Relaxed surfaces of PuGa3 (P63/mmc)

Miller indices refer to the conventional cell with roughly a = 6.3 Å, c = 4.5 Å. A slab's termination, or an adsorbate's site, needn't be the most stable one. Unless it was free, the lattice is the bulk crystal's, which may come from another functional.

A (0001) slab (36 Ga and 12 Pu atoms), relaxed in r2SCAN:
48
Lattice="6.2874 0 0 0 10.967 0 0 0 26.5481" pbc="T T F"
Ga 0 1.602 7.717
Pu 3.144 1.87 7.731
Ga 1.762 4.691 7.707
Ga 4.526 4.691 7.707
Ga 3.144 7.085 7.717
Pu 0 7.353 7.731
Ga 1.382 10.175 7.707
Ga 4.905 10.175 7.707
Pu 0 3.628 9.889
Pu 3.144 9.111 9.889
Ga 1.428 0.825 9.952
Ga 4.859 0.825 9.952
Ga 3.144 3.873 9.959
Ga 1.715 6.309 9.952
Ga 4.572 6.309 9.952
Ga 0 9.356 9.959
Ga 0 1.611 12.145
Ga 1.723 4.667 12.148
Ga 4.565 4.667 12.148
Ga 3.144 7.095 12.145
Ga 1.421 10.151 12.148
Ga 4.866 10.151 12.148
Pu 3.144 1.85 12.187
Pu 0 7.333 12.187
Ga 1.421 0.816 14.4
Ga 4.866 0.816 14.4
Pu 0 3.634 14.361
Ga 3.144 3.872 14.403
Ga 1.723 6.3 14.4
Ga 4.565 6.3 14.4
Pu 3.144 9.117 14.361
Ga 0 9.356 14.403
Ga 0 1.611 16.589
Ga 1.715 4.658 16.596
Ga 4.572 4.658 16.596
Ga 3.144 7.094 16.589
Ga 1.428 10.142 16.596
Ga 4.859 10.142 16.596
Pu 3.144 1.856 16.659
Pu 0 7.339 16.659
Ga 1.382 0.792 18.841
Ga 4.905 0.792 18.841
Pu 0 3.614 18.817
Ga 3.144 3.882 18.831
Ga 1.762 6.276 18.841
Ga 4.526 6.276 18.841
Pu 3.144 9.097 18.817
Ga 0 9.365 18.831

A (10-10) slab (12 Ga and 4 Pu atoms, net moment 0.2 μB), relaxed in r2SCAN:
16
Lattice="4.5232 0 0 0 6.2874 0 0 0 24.599" pbc="T T F"
Ga 1.131 1.714 7.781
Ga 1.131 4.574 7.781
Ga 3.392 3.144 8.231
Pu 3.392 0 8.653
Pu 1.131 3.144 10.562
Ga 1.131 0 10.654
Ga 3.392 1.376 11.489
Ga 3.392 4.912 11.489
Ga 1.131 1.376 13.11
Ga 1.131 4.912 13.11
Ga 3.392 0 13.945
Pu 3.392 3.144 14.037
Pu 1.131 0 15.946
Ga 1.131 3.144 16.368
Ga 3.392 1.714 16.818
Ga 3.392 4.574 16.818

A (10-11) slab (36 Ga and 12 Pu atoms), relaxed in r2SCAN:
48
Lattice="7.7454 0 0 2.6415 11.5654 0 0 0 24.9827" pbc="T T F"
Ga 1.828 2.786 7.818
Ga 8.465 5.244 7.842
Ga 7.021 8.568 7.818
Ga 5.913 11.027 7.843
Ga 7.069 3.156 8.657
Ga 4.518 8.939 8.657
Pu 0.555 0.279 8.806
Pu 5.749 6.061 8.806
Ga 3.037 4.771 9.121
Ga 8.231 10.554 9.121
Pu 4.409 1.917 9.312
Pu 1.857 7.7 9.312
Ga 1.712 2.696 10.467
Ga 8.294 5.201 10.479
Ga 6.905 8.479 10.467
Ga 5.742 10.984 10.479
Ga 6.988 1.672 11.118
Ga 5.84 4.133 11.093
Ga 4.436 7.455 11.118
Ga 3.288 9.915 11.093
Pu 3.158 4.955 12.199
Pu 8.351 10.738 12.199
Ga 4.471 2.071 12.308
Ga 1.919 7.853 12.308
Ga 8.199 3.666 12.675
Ga 5.647 9.449 12.675
Pu 1.767 0.782 12.784
Pu 6.96 6.564 12.784
Ga 6.83 1.604 13.89
Ga 5.682 4.065 13.865
Ga 4.278 7.387 13.89
Ga 3.13 9.847 13.865
Ga 4.376 0.536 14.504
Ga 3.213 3.041 14.515
Ga 1.824 6.319 14.504
Ga 8.407 8.824 14.515
Pu 8.261 3.82 15.67
Pu 5.709 9.602 15.67
Ga 1.888 0.965 15.862
Ga 7.081 6.748 15.862
Pu 4.369 5.458 16.177
Pu 9.563 11.241 16.177
Ga 5.601 2.58 16.325
Ga 3.049 8.363 16.325
Ga 4.205 0.492 17.14
Ga 1.653 6.275 17.14
Ga 3.097 2.951 17.164
Ga 8.29 8.734 17.164
